Relaxed surfaces of AcPtSn (P-62m)

Miller indices refer to the conventional cell with roughly a = 7.9 Å, c = 4.3 Å. A slab's termination, or an adsorbate's site, needn't be the most stable one. Unless it was free, the lattice is the bulk crystal's, which may come from another functional.

A (10-10) slab (6 Ac, 6 Pt and 6 Sn atoms), relaxed in RPBE:
18
Lattice="4.3399 0 0 0 7.9951 0 0 0 28.4849" pbc="T T F"
Ac 0 6.285 8.069
Pt 2.17 4.147 8.768
Sn 2.17 0.986 8.96
Ac 0 3.258 10.748
Sn 2.17 6.098 10.838
Pt 0 7.966 10.826
Sn 2.17 0.953 12.418
Pt 2.17 3.986 13.071
Ac 0 6.296 13.696
Ac 0 2.298 14.789
Pt 2.17 7.983 15.414
Sn 2.17 4.951 16.067
Sn 2.17 2.101 17.647
Pt 0 3.969 17.659
Ac 0 7.256 17.737
Sn 2.17 4.983 19.524
Pt 2.17 0.149 19.716
Ac 0 2.288 20.416

A (10-10) slab with C added as an adsorbate (12 Ac, 1 C, 12 Pt and 12 Sn atoms), relaxed in RPBE with the first 24 atoms held:
37
Lattice="-8.6799 0 0 -4.3399 -7.9951 0 0 0 28.4849" pbc="T T F"
Ac -8.68 -1.71 6.819
Ac -4.34 -1.71 6.819
Pt -6.51 -3.848 7.518
Pt -2.17 -3.848 7.518
Sn -10.85 -7.01 7.71
Sn -6.51 -7.01 7.71
Ac -8.68 -4.737 9.498
Ac -4.34 -4.737 9.498
Sn -6.51 -1.897 9.588
Sn -2.17 -1.897 9.588
Pt -8.68 -0.029 9.576
Pt -4.34 -0.029 9.576
Sn -10.85 -7.042 11.168
Sn -6.51 -7.042 11.168
Pt -10.85 -4.01 11.821
Pt -6.51 -4.01 11.821
Ac -8.68 -1.7 12.446
Ac -4.34 -1.7 12.446
Ac -8.68 -5.697 13.539
Ac -4.34 -5.697 13.539
Pt -6.51 -0.012 14.164
Pt -2.17 -0.012 14.164
Sn -6.51 -3.044 14.817
Sn -2.17 -3.044 14.817
Sn -6.509 -5.966 16.412
Sn -10.849 -5.83 16.364
Pt -8.68 -4.041 16.391
Pt -4.339 -4.039 16.392
Ac -8.64 -0.776 16.528
Ac -4.381 -0.774 16.53
Sn -6.509 -3.241 18.17
Sn -2.17 -2.949 18.33
Pt -6.51 -7.934 18.437
C -10.846 -6.659 18.464
Pt -6.514 -0.646 18.656
Ac -8.705 -5.663 19.191
Ac -4.311 -5.666 19.189

A (10-10) slab (12 Ac, 12 Pt and 12 Sn atoms), relaxed in RPBE with the first 24 atoms held:
36
Lattice="-8.6799 0 0 -4.3399 -7.9951 0 0 0 28.4849" pbc="T T F"
Ac -8.68 -1.71 6.819
Ac -4.34 -1.71 6.819
Pt -6.51 -3.848 7.518
Pt -2.17 -3.848 7.518
Sn -10.85 -7.01 7.71
Sn -6.51 -7.01 7.71
Ac -8.68 -4.737 9.498
Ac -4.34 -4.737 9.498
Sn -6.51 -1.897 9.588
Sn -2.17 -1.897 9.588
Pt -8.68 -0.029 9.576
Pt -4.34 -0.029 9.576
Sn -10.85 -7.042 11.168
Sn -6.51 -7.042 11.168
Pt -10.85 -4.01 11.821
Pt -6.51 -4.01 11.821
Ac -8.68 -1.7 12.446
Ac -4.34 -1.7 12.446
Ac -8.68 -5.697 13.539
Ac -4.34 -5.697 13.539
Pt -6.51 -0.012 14.164
Pt -2.17 -0.012 14.164
Sn -6.51 -3.044 14.817
Sn -2.17 -3.044 14.817
Sn -10.85 -5.888 16.401
Sn -6.51 -5.887 16.399
Pt -8.68 -4.013 16.413
Pt -4.34 -4.013 16.413
Ac -8.679 -0.735 16.48
Ac -4.34 -0.735 16.48
Sn -6.51 -3.019 18.282
Sn -2.17 -3.018 18.281
Pt -10.85 -7.884 18.473
Pt -6.51 -7.875 18.471
Ac -8.681 -5.729 19.155
Ac -4.339 -5.729 19.155

A (10-10) slab with CH3 added as an adsorbate (12 Ac, 1 C, 3 H, 12 Pt and 12 Sn atoms), relaxed in RPBE with the first 24 atoms held:
40
Lattice="-8.6799 0 0 -4.3399 -7.9951 0 0 0 28.4849" pbc="T T F"
Ac -8.68 -1.71 6.819
Ac -4.34 -1.71 6.819
Pt -6.51 -3.848 7.518
Pt -2.17 -3.848 7.518
Sn -10.85 -7.01 7.71
Sn -6.51 -7.01 7.71
Ac -8.68 -4.737 9.498
Ac -4.34 -4.737 9.498
Sn -6.51 -1.897 9.588
Sn -2.17 -1.897 9.588
Pt -8.68 -0.029 9.576
Pt -4.34 -0.029 9.576
Sn -10.85 -7.042 11.168
Sn -6.51 -7.042 11.168
Pt -10.85 -4.01 11.821
Pt -6.51 -4.01 11.821
Ac -8.68 -1.7 12.446
Ac -4.34 -1.7 12.446
Ac -8.68 -5.697 13.539
Ac -4.34 -5.697 13.539
Pt -6.51 -0.012 14.164
Pt -2.17 -0.012 14.164
Sn -6.51 -3.044 14.817
Sn -2.17 -3.044 14.817
Sn -10.848 -5.906 16.382
Pt -8.67 -4.027 16.401
Pt -4.349 -4.029 16.4
Sn -6.509 -5.86 16.454
Ac -8.711 -0.723 16.465
Ac -4.308 -0.723 16.462
Sn -2.171 -3.01 18.175
Sn -6.507 -3.034 18.304
Pt -10.848 -7.99 18.351
Pt -6.509 -7.806 18.463
Ac -8.849 -5.677 19.268
Ac -4.164 -5.674 19.268
C -10.879 -5.658 21.339
H -2.971 -4.959 21.739
H -11.088 -6.641 21.809
H -9.974 -5.29 21.877
